Relaxed crystal structures

W6AlGe (Pmma), relaxed in r2SCAN:
{"group": "Pmma", "cell": {"a": 4.538, "b": 4.525, "c": 12.086}, "sites": [["Al", "2e", 0.25, 0, 0.0588], ["Ge", "2f", 0.25, 0.5, 0.9359], ["W", "2e", 0.25, 0, 0.8221], ["W", "2f", 0.25, 0.5, 0.1799], ["W", "2e", 0.25, 0, 0.3029], ["W", "2f", 0.25, 0.5, 0.6948], ["W", "2e", 0.25, 0, 0.5629], ["W", "2f", 0.25, 0.5, 0.437]]}

TaW2Al (P4/nmm), relaxed in r2SCAN:
{"group": "P4/nmm", "origin": 2, "cell": {"a": 3.192, "c": 12.782}, "sites": [["Al", "2c", 0.25, 0.25, 0.0614], ["Ta", "2c", 0.25, 0.25, 0.8098], ["W", "2c", 0.25, 0.25, 0.3166], ["W", "2c", 0.25, 0.25, 0.5634]]}

W2Pd (C2/m), relaxed in r2SCAN:
{"group": "C2/m", "cell": {"a": 4.467, "b": 3.164, "c": 13.308, "beta": 95.96}, "sites": [["Pd", "4i", 0.2276, 0, 0.0865], ["W", "4i", 0.6674, 0, 0.2477], ["W", "4i", 0.2224, 0, 0.4152]]}

W3Al (P4/nmm), relaxed in PBEsol:
{"group": "P4/nmm", "origin": 2, "cell": {"a": 3.177, "c": 12.213}, "sites": [["Al", "2c", 0.25, 0.25, 0.0615], ["W", "2c", 0.25, 0.25, 0.8149], ["W", "2c", 0.25, 0.25, 0.3057], ["W", "2c", 0.25, 0.25, 0.5623]]}

W3Al (P4/mmm), relaxed in r2SCAN:
{"group": "P4/mmm", "cell": {"a": 3.291, "c": 5.755}, "sites": [["Al", "1a", 0, 0, 0], ["W", "2h", 0.5, 0.5, 0.2414], ["W", "1b", 0, 0, 0.5]]}
